Relaxed structures from a DFT study of these cases:
- atomic H on the ferromagnetic Co(0001) surface; 2.1 H atoms/nm²
- subsurface interstitial H under the ferromagnetic Co(0001) surface; 2.1 H atoms/nm²
- inward diffusion of H at the ferromagnetic Co(0001) surface; 2.1 H atoms/nm²
- outward diffusion of H at the ferromagnetic Co(0001) surface; 2.1 H atoms/nm²
- the transition state for diffusion of H into the ferromagnetic Co(0001) surface; 2.1 H atoms/nm²

They can include metastable forms, forms that only their symmetry keeps from distorting, and reference structures, such as a clean host or a free molecule. Many lattices were held, and may come from another functional. Learned potentials proposed many of the starting structures, and made any amorphous part.

A slab (54 Co and 1 H atoms, net moment 84.7 μB), relaxed in rev-vdW-DF2 with the first 18 atoms held:
55
Lattice="7.4199 0 0 -3.7099 6.4258 0 0 0 23.5" pbc="T T F"
Co 0 1.428 5.5
Co 2.473 1.428 5.5
Co 4.947 1.428 5.5
Co -1.237 3.57 5.5
Co 1.237 3.57 5.5
Co 3.71 3.57 5.5
Co -2.473 5.712 5.5
Co 0 5.712 5.5
Co 2.473 5.712 5.5
Co 1.237 0.714 7.497
Co 3.71 0.714 7.497
Co 6.183 0.714 7.497
Co 0 2.856 7.497
Co 2.473 2.856 7.497
Co 4.947 2.856 7.497
Co -1.237 4.998 7.497
Co 1.237 4.998 7.497
Co 3.71 4.998 7.497
Co 0 1.429 9.515
Co 2.473 1.428 9.515
Co 4.947 1.428 9.515
Co -1.236 3.57 9.515
Co 1.236 3.57 9.515
Co 3.71 3.57 9.515
Co -2.473 5.711 9.515
Co 0 5.711 9.515
Co 2.473 5.711 9.515
Co 1.236 0.713 11.49
Co 3.71 0.714 11.49
Co 6.184 0.713 11.49
Co 0 2.855 11.492
Co 2.473 2.856 11.49
Co 4.947 2.856 11.49
Co -1.238 4.998 11.492
Co 1.238 4.998 11.492
Co 3.71 4.999 11.49
Co 0 1.428 13.516
Co 2.473 1.428 13.509
Co 4.947 1.428 13.509
Co -1.236 3.571 13.516
Co 1.236 3.57 13.516
Co 3.71 3.57 13.509
Co -2.473 5.712 13.516
Co 0 5.71 13.516
Co 2.473 5.712 13.516
Co 3.71 0.72 15.448
Co 2.478 2.853 15.448
Co 4.942 2.853 15.448
Co 1.237 0.714 15.452
Co 6.183 0.714 15.452
Co 0 2.849 15.476
Co -1.243 5.001 15.476
Co 1.243 5.001 15.476
Co 3.71 4.998 15.452
H 0 4.284 16.457

A slab (54 Co and 1 H atoms, net moment 84.9 μB), relaxed in rev-vdW-DF2 with the first 18 atoms held:
55
Lattice="7.4199 0 0 -3.7099 6.4258 0 0 0 23.5" pbc="T T F"
Co 0 1.428 5.5
Co 2.473 1.428 5.5
Co 4.947 1.428 5.5
Co -1.237 3.57 5.5
Co 1.237 3.57 5.5
Co 3.71 3.57 5.5
Co -2.473 5.712 5.5
Co 0 5.712 5.5
Co 2.473 5.712 5.5
Co 1.237 0.714 7.497
Co 3.71 0.714 7.497
Co 6.183 0.714 7.497
Co 0 2.856 7.497
Co 2.473 2.856 7.497
Co 4.947 2.856 7.497
Co -1.237 4.998 7.497
Co 1.237 4.998 7.497
Co 3.71 4.998 7.497
Co 0 1.429 9.515
Co 2.473 1.428 9.515
Co 4.947 1.429 9.515
Co -1.237 3.57 9.515
Co 1.236 3.57 9.515
Co 3.711 3.57 9.515
Co -2.473 5.711 9.515
Co 0 5.711 9.515
Co 2.473 5.712 9.515
Co 1.237 0.714 11.489
Co 3.71 0.714 11.489
Co 6.183 0.713 11.492
Co -0.001 2.856 11.493
Co 2.473 2.856 11.489
Co 4.947 2.856 11.493
Co -1.237 4.997 11.493
Co 1.237 4.998 11.492
Co 3.709 4.998 11.492
Co 0.001 1.428 13.514
Co 2.473 1.428 13.512
Co 4.945 1.428 13.514
Co -1.236 3.57 13.519
Co 1.237 3.568 13.514
Co 3.71 3.568 13.514
Co -2.472 5.713 13.514
Co -0.001 5.713 13.514
Co 2.473 5.712 13.516
Co 1.239 0.715 15.448
Co 3.708 0.715 15.447
Co 2.473 2.853 15.447
Co 6.183 0.71 15.455
Co 0.004 2.854 15.481
Co 4.943 2.854 15.481
Co -1.236 5.002 15.481
Co 1.24 4.999 15.454
Co 3.707 4.999 15.454
H -1.237 3.57 16.48

A slab (54 Co and 1 H atoms, net moment 84.5 μB), relaxed in rev-vdW-DF2 with the first 18 atoms held:
55
Lattice="7.4199 0 0 -3.7099 6.4258 0 0 0 23.5" pbc="T T F"
Co 0 1.428 5.5
Co 2.473 1.428 5.5
Co 4.947 1.428 5.5
Co -1.237 3.57 5.5
Co 1.237 3.57 5.5
Co 3.71 3.57 5.5
Co -2.473 5.712 5.5
Co 0 5.712 5.5
Co 2.473 5.712 5.5
Co 1.237 0.714 7.497
Co 3.71 0.714 7.497
Co 6.183 0.714 7.497
Co 0 2.856 7.497
Co 2.473 2.856 7.497
Co 4.947 2.856 7.497
Co -1.237 4.998 7.497
Co 1.237 4.998 7.497
Co 3.71 4.998 7.497
Co -0.001 1.427 9.513
Co 2.473 1.428 9.509
Co 4.948 1.427 9.513
Co -1.237 3.571 9.515
Co 1.237 3.57 9.509
Co 3.71 3.57 9.509
Co -2.472 5.711 9.515
Co -0.001 5.711 9.515
Co 2.473 5.713 9.513
Co 1.236 0.719 11.485
Co 3.711 0.719 11.486
Co 6.183 0.714 11.49
Co 0.004 2.853 11.486
Co 2.473 2.856 11.486
Co 4.943 2.853 11.486
Co -1.237 4.998 11.495
Co 1.241 4.996 11.486
Co 3.706 4.996 11.485
Co 0.003 1.43 13.519
Co 2.473 1.432 13.516
Co 4.943 1.43 13.519
Co -1.237 3.484 13.494
Co 1.24 3.568 13.516
Co 3.707 3.568 13.516
Co 2.473 5.708 13.519
Co -2.547 5.754 13.494
Co 0.074 5.754 13.494
H -1.237 4.998 14.007
Co 1.236 0.72 15.472
Co 3.711 0.72 15.472
Co 6.183 0.714 15.465
Co 0.005 2.852 15.472
Co 2.473 2.856 15.462
Co 4.941 2.852 15.472
Co 1.242 4.995 15.472
Co 3.704 4.995 15.471
Co -1.237 4.998 15.598

A slab (54 Co and 1 H atoms, net moment 84.7 μB), relaxed in rev-vdW-DF2 with the first 18 atoms held:
55
Lattice="7.4199 0 0 -3.7099 6.4258 0 0 0 23.5" pbc="T T F"
Co 0 1.428 5.5
Co 2.473 1.428 5.5
Co 4.947 1.428 5.5
Co -1.237 3.57 5.5
Co 1.237 3.57 5.5
Co 3.71 3.57 5.5
Co -2.473 5.712 5.5
Co 0 5.712 5.5
Co 2.473 5.712 5.5
Co 1.237 0.714 7.497
Co 3.71 0.714 7.497
Co 6.183 0.714 7.497
Co 0 2.856 7.497
Co 2.473 2.856 7.497
Co 4.947 2.856 7.497
Co -1.237 4.998 7.497
Co 1.237 4.998 7.497
Co 3.71 4.998 7.497
Co 0 1.431 9.512
Co 2.476 1.429 9.514
Co 4.944 1.429 9.514
Co -1.236 3.57 9.516
Co 1.237 3.57 9.516
Co 3.71 3.567 9.514
Co -2.471 5.71 9.512
Co 0 5.712 9.516
Co 2.471 5.71 9.512
Co 1.263 0.729 11.476
Co 3.71 0.715 11.497
Co 6.157 0.729 11.476
Co 0 2.863 11.493
Co 2.474 2.855 11.497
Co 4.946 2.855 11.497
Co -1.231 4.994 11.493
Co 1.231 4.994 11.493
Co 3.71 4.968 11.476
H 0 -0.001 12.495
Co 2.48 1.432 13.529
Co 4.94 1.432 13.53
Co 0 1.457 13.547
Co -1.237 3.57 13.525
Co 1.237 3.57 13.525
Co 3.71 3.562 13.529
Co -2.448 5.697 13.547
Co 0 5.712 13.525
Co 2.448 5.697 13.547
Co 1.239 0.716 15.479
Co 3.71 0.714 15.475
Co 6.18 0.716 15.479
Co 0 2.86 15.475
Co 2.473 2.856 15.475
Co 4.946 2.856 15.475
Co -1.233 4.996 15.475
Co 1.233 4.996 15.475
Co 3.71 4.995 15.479

A slab (54 Co and 1 H atoms, net moment 84.6 μB), relaxed in rev-vdW-DF2 with the first 18 atoms held:
55
Lattice="7.4199 0 0 -3.7099 6.4258 0 0 0 23.5" pbc="T T F"
Co 0 1.428 5.5
Co 2.473 1.428 5.5
Co 4.947 1.428 5.5
Co -1.237 3.57 5.5
Co 1.237 3.57 5.5
Co 3.71 3.57 5.5
Co -2.473 5.712 5.5
Co 0 5.712 5.5
Co 2.473 5.712 5.5
Co 1.237 0.714 7.497
Co 3.71 0.714 7.497
Co 6.183 0.714 7.497
Co 0 2.856 7.497
Co 2.473 2.856 7.497
Co 4.947 2.856 7.497
Co -1.237 4.998 7.497
Co 1.237 4.998 7.497
Co 3.71 4.998 7.497
Co 0.004 1.432 9.51
Co 2.473 1.428 9.519
Co 4.942 1.432 9.51
Co -1.237 3.57 9.52
Co 1.236 3.564 9.51
Co 3.711 3.564 9.51
Co -2.468 5.714 9.51
Co -0.005 5.714 9.51
Co 2.473 5.712 9.515
Co 1.241 0.717 11.501
Co 3.705 0.717 11.501
Co 6.183 0.79 11.473
Co 0.002 2.855 11.502
Co 2.473 2.851 11.501
Co 4.945 2.855 11.502
Co -1.237 5 11.502
Co 1.171 4.96 11.473
Co 3.776 4.96 11.473
H 2.473 5.712 12.036
Co 0.002 1.43 13.54
Co 2.473 1.428 13.534
Co 4.945 1.43 13.541
Co -1.237 3.57 13.53
Co 1.236 3.567 13.541
Co 3.711 3.567 13.541
Co -2.47 5.713 13.54
Co -0.003 5.712 13.541
Co 2.473 5.712 13.642
Co 1.238 0.715 15.484
Co 3.709 0.715 15.484
Co 6.184 0.727 15.51
Co -0.001 2.857 15.478
Co 2.474 2.855 15.484
Co 4.948 2.857 15.478
Co -1.236 4.996 15.478
Co 1.226 4.992 15.51
Co 3.721 4.992 15.51

A slab (54 Co and 1 H atoms, net moment 84.4 μB), relaxed in rev-vdW-DF2 with the first 18 atoms held:
55
Lattice="7.4199 0 0 -3.7099 6.4258 0 0 0 23.5" pbc="T T F"
Co 0 1.428 5.5
Co 2.473 1.428 5.5
Co 4.947 1.428 5.5
Co -1.237 3.57 5.5
Co 1.237 3.57 5.5
Co 3.71 3.57 5.5
Co -2.473 5.712 5.5
Co 0 5.712 5.5
Co 2.473 5.712 5.5
Co 1.237 0.714 7.497
Co 3.71 0.714 7.497
Co 6.183 0.714 7.497
Co 0 2.856 7.497
Co 2.473 2.856 7.497
Co 4.947 2.856 7.497
Co -1.237 4.998 7.497
Co 1.237 4.998 7.497
Co 3.71 4.998 7.497
Co 2.473 5.712 9.43
Co 0.003 1.432 9.519
Co 2.473 1.428 9.524
Co 4.944 1.432 9.519
Co -1.237 3.57 9.521
Co 1.234 3.565 9.519
Co 3.712 3.565 9.519
Co -2.468 5.712 9.519
Co -0.005 5.712 9.519
H 2.473 5.712 11.03
Co 1.242 0.717 11.508
Co 3.705 0.717 11.508
Co 6.184 0.799 11.545
Co 2.474 2.85 11.508
Co 0.002 2.855 11.503
Co 4.945 2.855 11.503
Co -1.237 5 11.503
Co 1.163 4.955 11.545
Co 3.784 4.955 11.545
Co 0.006 1.432 13.546
Co 2.473 1.428 13.543
Co 4.942 1.432 13.546
Co -1.236 3.57 13.535
Co 1.236 3.564 13.546
Co 3.711 3.564 13.546
Co -2.467 5.715 13.546
Co -0.006 5.714 13.546
Co 2.474 5.712 13.537
Co 1.238 0.715 15.49
Co 3.709 0.715 15.49
Co 6.184 0.714 15.48
Co -0.002 2.857 15.485
Co 2.474 2.855 15.49
Co 4.949 2.857 15.485
Co -1.236 4.996 15.485
Co 1.237 4.998 15.48
Co 3.71 4.998 15.48

A slab (54 Co and 1 H atoms, net moment 84.9 μB), relaxed in rev-vdW-DF2 with the first 18 atoms held:
55
Lattice="7.4199 0 0 -3.7099 6.4258 0 0 0 23.5" pbc="T T F"
Co 0 1.428 5.5
Co 2.473 1.428 5.5
Co 4.947 1.428 5.5
Co -1.237 3.57 5.5
Co 1.237 3.57 5.5
Co 3.71 3.57 5.5
Co -2.473 5.712 5.5
Co 0 5.712 5.5
Co 2.473 5.712 5.5
Co 1.237 0.714 7.497
Co 3.71 0.714 7.497
Co 6.183 0.714 7.497
Co 0 2.856 7.497
Co 2.473 2.856 7.497
Co 4.947 2.856 7.497
Co -1.237 4.998 7.497
Co 1.237 4.998 7.497
Co 3.71 4.998 7.497
Co 0.001 1.428 9.515
Co 2.473 1.428 9.515
Co 4.946 1.428 9.515
Co -1.237 3.57 9.514
Co 1.237 3.569 9.515
Co 3.71 3.569 9.515
Co -2.473 5.712 9.515
Co 0 5.713 9.515
Co 2.473 5.712 9.514
Co 1.237 0.714 11.493
Co 3.709 0.715 11.493
Co 6.183 0.713 11.489
Co -0.001 2.856 11.492
Co 2.473 2.855 11.493
Co 4.947 2.856 11.492
Co -1.237 4.997 11.492
Co 1.237 4.998 11.489
Co 3.71 4.998 11.489
Co 0 1.427 13.513
Co 2.473 1.428 13.518
Co 4.947 1.427 13.513
Co -1.237 3.57 13.518
Co 1.238 3.571 13.513
Co 3.709 3.571 13.513
Co -2.475 5.713 13.513
Co 0.002 5.712 13.513
Co 2.474 5.712 13.513
Co 6.184 0.712 15.448
Co 1.239 5 15.448
Co 3.708 5 15.448
Co 1.232 0.711 15.48
Co 3.715 0.711 15.48
Co -0.003 2.858 15.455
Co 2.474 2.862 15.48
Co 4.95 2.858 15.454
Co -1.236 4.994 15.455
H 2.474 1.429 16.473

A slab (54 Co and 1 H atoms, net moment 84.6 μB), relaxed in rev-vdW-DF2 with the first 18 atoms held:
55
Lattice="7.4199 0 0 -3.7099 6.4258 0 0 0 23.5" pbc="T T F"
Co 0 1.428 5.5
Co 2.473 1.428 5.5
Co 4.947 1.428 5.5
Co -1.237 3.57 5.5
Co 1.237 3.57 5.5
Co 3.71 3.57 5.5
Co -2.473 5.712 5.5
Co 0 5.712 5.5
Co 2.473 5.712 5.5
Co 1.237 0.714 7.497
Co 3.71 0.714 7.497
Co 6.183 0.714 7.497
Co 0 2.856 7.497
Co 2.473 2.856 7.497
Co 4.947 2.856 7.497
Co -1.237 4.998 7.497
Co 1.237 4.998 7.497
Co 3.71 4.998 7.497
Co 0 1.429 9.515
Co 2.474 1.428 9.517
Co 4.946 1.428 9.517
Co -1.236 3.569 9.515
Co 1.236 3.569 9.515
Co 3.71 3.57 9.511
Co -2.473 5.712 9.511
Co 0 5.713 9.516
Co 2.473 5.712 9.511
Co 1.233 0.713 11.488
Co 3.71 0.714 11.498
Co 6.187 0.713 11.488
Co 0 2.856 11.493
Co 2.473 2.86 11.489
Co 4.947 2.86 11.488
Co -1.24 4.995 11.488
Co 1.24 4.995 11.488
Co 3.71 4.998 11.488
Co 0 1.426 13.523
Co 2.401 1.47 13.497
Co 5.019 1.47 13.497
Co -1.239 3.571 13.523
Co 1.239 3.571 13.523
Co 3.71 3.576 13.52
Co 0 5.627 13.497
Co -2.478 5.71 13.519
Co 2.478 5.71 13.519
H 3.71 0.713 14.019
Co 1.231 0.712 15.477
Co 6.189 0.712 15.477
Co 0 2.856 15.47
Co 2.473 2.863 15.477
Co 4.947 2.863 15.477
Co -1.242 4.995 15.477
Co 1.242 4.995 15.477
Co 3.71 4.998 15.466
Co 3.71 0.714 15.608

A slab (54 Co and 1 H atoms, net moment 84.6 μB), relaxed in rev-vdW-DF2 with the first 18 atoms held:
55
Lattice="7.4199 0 0 -3.7099 6.4258 0 0 0 23.5" pbc="T T F"
Co 0 1.428 5.5
Co 2.473 1.428 5.5
Co 4.947 1.428 5.5
Co -1.237 3.57 5.5
Co 1.237 3.57 5.5
Co 3.71 3.57 5.5
Co -2.473 5.712 5.5
Co 0 5.712 5.5
Co 2.473 5.712 5.5
Co 1.237 0.714 7.497
Co 3.71 0.714 7.497
Co 6.183 0.714 7.497
Co 0 2.856 7.497
Co 2.473 2.856 7.497
Co 4.947 2.856 7.497
Co -1.237 4.998 7.497
Co 1.237 4.998 7.497
Co 3.71 4.998 7.497
Co 0 1.428 9.514
Co 2.474 1.428 9.513
Co 4.946 1.428 9.513
Co -1.237 3.57 9.515
Co 1.237 3.57 9.515
Co 3.71 3.569 9.513
Co -2.473 5.712 9.514
Co 0 5.712 9.515
Co 2.473 5.712 9.514
Co 1.236 0.714 11.492
Co 3.71 0.712 11.49
Co 6.184 0.714 11.492
Co 0 2.856 11.491
Co 2.472 2.857 11.49
Co 4.948 2.857 11.49
Co -1.237 4.998 11.491
Co 1.237 4.998 11.491
Co 3.71 4.999 11.492
Co 0 1.425 13.516
Co 2.449 1.414 13.497
Co 4.97 1.414 13.497
Co -1.231 3.573 13.515
Co 1.231 3.573 13.515
Co 3.71 3.597 13.497
Co -2.476 5.713 13.516
Co 0 5.705 13.515
Co 2.475 5.713 13.516
H 3.71 2.141 14.554
Co 1.23 0.71 15.468
Co 3.71 0.663 15.486
Co 6.19 0.71 15.467
Co 0 2.856 15.465
Co 2.429 2.882 15.486
Co 4.99 2.881 15.485
Co -1.236 4.998 15.465
Co 1.236 4.998 15.465
Co 3.71 5.006 15.467
